Relaxed structures: R-3m RbLuO2(0001) on R-3m KLuS2(0001)

8 cells of RbLuO2(0001) on 6 of KLuS2(0001), with [1-210] along [1-100]; the film is strained by +1.1% and +1.1% in the plane and −0.5% along its normal. The learned potential PET-MAD placed the film on the substrate, for up to three pairs of terminations. DFT then relaxed up to 6 Å on each side of the interface, with the rest of the substrate held and the rest of the film rigid, and the same atoms of each slab alone.

The interface (18 K, 42 Lu, 48 O, 24 Rb and 36 S atoms), relaxed in r2SCAN+rVV10:
168
Lattice="-5.8923 -3.4019 0 5.8923 -10.2057 0 0 0 53.76" pbc="T T F"
K 1.945 -10.219 6.515
K -0.019 -6.817 6.515
K -1.984 -3.416 6.515
S -0.006 -11.341 8.404
S -1.97 -7.939 8.404
S 1.966 -7.936 8.386
S -3.934 -4.538 8.404
S 0.002 -4.534 8.386
S -1.962 -1.132 8.386
Lu 3.94 -9.066 9.842
Lu 1.976 -5.664 9.842
Lu 0.012 -2.262 9.842
Lu 1.943 -12.484 9.867
Lu -0.021 -9.082 9.867
Lu -1.985 -5.68 9.867
S 1.971 -10.2 11.318
S 0.007 -6.799 11.318
S 3.919 -6.809 11.322
S -1.957 -3.397 11.318
S 1.955 -3.407 11.322
S -0.009 -0.005 11.322
K 0 -11.34 13.448
K -1.964 -7.938 13.448
K 1.964 -7.938 13.448
K -3.928 -4.536 13.448
K 0 -4.536 13.448
K -1.964 -1.134 13.448
S 0 -9.072 15.623
S 3.928 -9.072 15.623
S -1.964 -5.67 15.623
S 1.964 -5.67 15.623
S -3.928 -2.268 15.623
S 0 -2.268 15.623
Lu 1.964 -10.206 17.074
Lu 0 -6.804 17.074
Lu 3.928 -6.804 17.074
Lu -1.964 -3.402 17.074
Lu 1.964 -3.402 17.074
Lu 0 0 17.074
S 0 -11.34 18.525
S -1.964 -7.938 18.525
S 1.964 -7.938 18.525
S -3.928 -4.536 18.525
S 0 -4.536 18.525
S -1.964 -1.134 18.525
K 0 -9.072 20.7
K 3.928 -9.072 20.7
K -1.964 -5.67 20.7
K 1.964 -5.67 20.7
K -3.928 -2.268 20.7
K 0 -2.268 20.7
S -1.951 -10.196 22.887
S 1.957 -10.212 22.877
S 5.88 -10.192 22.876
S -3.913 -6.818 22.873
S -0.005 -6.81 22.876
S -1.958 -3.399 22.867
Lu 3.922 -11.332 24.317
Lu 1.973 -7.939 24.304
Lu -3.929 -4.537 24.299
Lu 0.009 -4.545 24.316
Lu -0.011 -11.332 24.357
Lu -1.954 -7.94 24.355
S 0.021 -2.277 25.734
S 3.904 -9.07 25.797
S 0.051 -9.046 25.791
S 1.964 -5.692 25.777
S -1.98 -5.646 25.764
S -3.945 -2.285 25.751
Rb -1.915 -3.178 28.045
Rb 5.71 -10.283 28.107
Rb 1.984 -3.584 28.11
Rb 2.098 -7.789 28.248
K 1.992 -10.971 28.41
K -1.116 -9.555 28.474
K -0.683 -6.15 28.464
O 1.095 -12.82 30.309
O 3.978 -11.182 30.257
O 1.024 -9.457 30.263
O -1.872 -7.754 30.265
O 3.997 -7.758 30.309
O 1.068 -6.063 30.307
O -1.852 -4.427 30.347
O 1.035 -2.66 30.377
Lu 0.072 -11.179 31.394
Lu 3.041 -9.469 31.382
Lu 0.077 -7.77 31.428
Lu -2.871 -6.056 31.406
Lu 3.008 -6.051 31.404
Lu 0.081 -4.353 31.412
Lu -2.874 -2.665 31.395
Lu 0.081 -0.978 31.376
O 2.045 -11.156 32.488
O -0.905 -9.461 32.493
O 4.976 -9.468 32.475
O 2.043 -7.772 32.485
O -0.9 -6.085 32.519
O -3.857 -4.354 32.495
O 2.056 -4.377 32.51
O -0.912 -2.646 32.502
Rb 1.062 -12.867 34.603
Rb 4.008 -11.166 34.603
Rb 1.062 -9.465 34.603
Rb -1.884 -7.764 34.603
Rb 4.008 -7.764 34.603
Rb 1.062 -6.063 34.603
Rb -1.884 -4.362 34.603
Rb 1.062 -2.661 34.603
O 0.08 -11.165 36.71
O 3.026 -9.464 36.71
O 0.08 -7.763 36.71
O -2.866 -6.063 36.71
O 3.026 -6.063 36.71
O 0.08 -4.362 36.71
O -2.866 -2.661 36.71
O 0.08 -0.96 36.71
Lu 2.044 -11.166 37.808
Lu -0.902 -9.465 37.808
Lu 4.99 -9.465 37.808
Lu 2.044 -7.764 37.808
Lu -0.902 -6.063 37.808
Lu -3.848 -4.362 37.808
Lu 2.044 -4.362 37.808
Lu -0.902 -2.661 37.808
O 1.062 -12.868 38.908
O 4.008 -11.167 38.908
O 1.062 -9.466 38.908
O -1.884 -7.765 38.908
O 4.008 -7.765 38.908
O 1.062 -6.064 38.908
O -1.884 -4.363 38.908
O 1.062 -2.662 38.908
Rb 0.08 -11.166 41.014
Rb 3.026 -9.465 41.014
Rb 0.08 -7.764 41.014
Rb -2.866 -6.063 41.014
Rb 3.026 -6.063 41.014
Rb 0.08 -4.362 41.014
Rb -2.866 -2.661 41.014
Rb 0.08 -0.96 41.014
O 2.063 -11.165 43.061
O -0.931 -9.465 43.099
O 4.961 -9.465 43.099
O 2.063 -7.764 43.061
O -0.931 -6.063 43.099
O -3.829 -4.362 43.061
O 2.063 -4.362 43.061
O -0.931 -2.661 43.099
Lu 1.046 -12.866 44.173
Lu 1.046 -9.464 44.173
Lu 1.046 -6.062 44.173
Lu 1.046 -2.66 44.173
Lu 4.022 -11.166 44.278
Lu -1.871 -7.764 44.278
Lu 4.022 -7.764 44.278
Lu -1.871 -4.362 44.278
O 0.125 -11.165 45.265
O 2.963 -9.465 45.348
O 0.125 -7.763 45.265
O -2.929 -6.063 45.348
O 2.963 -6.063 45.348
O 0.125 -4.362 45.265
O -2.929 -2.661 45.348
O 0.125 -0.96 45.265
Rb 1.939 -11.168 47.22
Rb 1.939 -7.767 47.22
Rb -3.953 -4.365 47.22
Rb 1.939 -4.365 47.22

The strained slab of R-3m RbLuO2(0001) alone (24 Lu, 48 O and 24 Rb atoms), relaxed in r2SCAN+rVV10:
96
Lattice="-5.8923 -3.4019 0 5.8923 -10.2057 0 0 0 32" pbc="T T F"
Rb 5.186 -9.361 6.729
Rb 1.833 -7.895 6.729
Rb 2.24 -4.256 6.729
Rb -1.124 -2.793 6.726
O 4.049 -11.159 8.528
O 3.966 -7.805 8.528
O 1.103 -6.056 8.528
O 1.019 -2.702 8.527
O 1.023 -12.861 8.609
O 1.062 -9.437 8.61
O -1.924 -7.758 8.609
O -1.885 -4.334 8.611
Lu 0.082 -11.136 9.635
Lu 0.037 -7.759 9.635
Lu -2.864 -6.033 9.635
Lu -2.909 -2.657 9.637
Lu 3.015 -9.478 9.676
Lu 3.029 -6.069 9.675
Lu 0.069 -4.375 9.675
Lu 0.083 -0.967 9.674
O 2.034 -11.166 10.747
O -0.911 -9.464 10.746
O -0.912 -6.063 10.747
O -3.858 -4.362 10.747
O 4.977 -9.463 10.758
O 2.035 -7.759 10.758
O 2.03 -4.359 10.758
O -0.911 -2.656 10.758
Rb 1.061 -12.864 12.859
Rb 4.007 -11.163 12.859
Rb 1.061 -9.463 12.859
Rb -1.885 -7.761 12.859
Rb 4.007 -7.762 12.859
Rb 1.061 -6.061 12.859
Rb -1.885 -4.36 12.859
Rb 1.061 -2.659 12.859
O 0.078 -11.163 14.966
O 3.024 -9.462 14.966
O 0.078 -7.761 14.966
O -2.868 -6.06 14.966
O 3.024 -6.06 14.966
O 0.078 -4.359 14.966
O -2.868 -2.658 14.966
O 0.078 -0.957 14.966
Lu 2.042 -11.164 16.065
Lu -0.904 -9.463 16.065
Lu 4.989 -9.463 16.065
Lu 2.042 -7.762 16.065
Lu -0.904 -6.061 16.065
Lu -3.85 -4.36 16.065
Lu 2.042 -4.36 16.065
Lu -0.904 -2.659 16.065
O 1.061 -12.865 17.164
O 4.007 -11.165 17.164
O 1.061 -9.463 17.164
O -1.886 -7.763 17.164
O 4.007 -7.763 17.164
O 1.061 -6.062 17.164
O -1.886 -4.361 17.164
O 1.061 -2.66 17.164
Rb 0.079 -11.163 19.271
Rb 3.025 -9.463 19.271
Rb 0.079 -7.762 19.271
Rb -2.867 -6.061 19.271
Rb 3.025 -6.061 19.271
Rb 0.079 -4.36 19.271
Rb -2.868 -2.659 19.271
Rb 0.079 -0.958 19.271
O 2.062 -11.163 21.317
O 2.062 -7.761 21.317
O -3.831 -4.359 21.317
O 2.062 -4.359 21.317
O -0.933 -9.462 21.356
O 4.959 -9.462 21.356
O -0.933 -6.06 21.356
O -0.933 -2.659 21.356
Lu 1.044 -12.864 22.43
Lu 1.044 -9.462 22.43
Lu 1.044 -6.06 22.43
Lu 1.044 -2.658 22.43
Lu 4.02 -11.164 22.535
Lu -1.872 -7.762 22.535
Lu 4.02 -7.762 22.535
Lu -1.872 -4.36 22.535
O 0.123 -11.163 23.522
O 0.123 -7.761 23.522
O 0.123 -4.359 23.522
O 0.123 -0.957 23.522
O 2.961 -9.462 23.604
O -2.931 -6.06 23.604
O 2.961 -6.06 23.604
O -2.931 -2.659 23.604
Rb 1.938 -11.166 25.477
Rb 1.938 -7.764 25.477
Rb -3.954 -4.362 25.477
Rb 1.938 -4.362 25.477
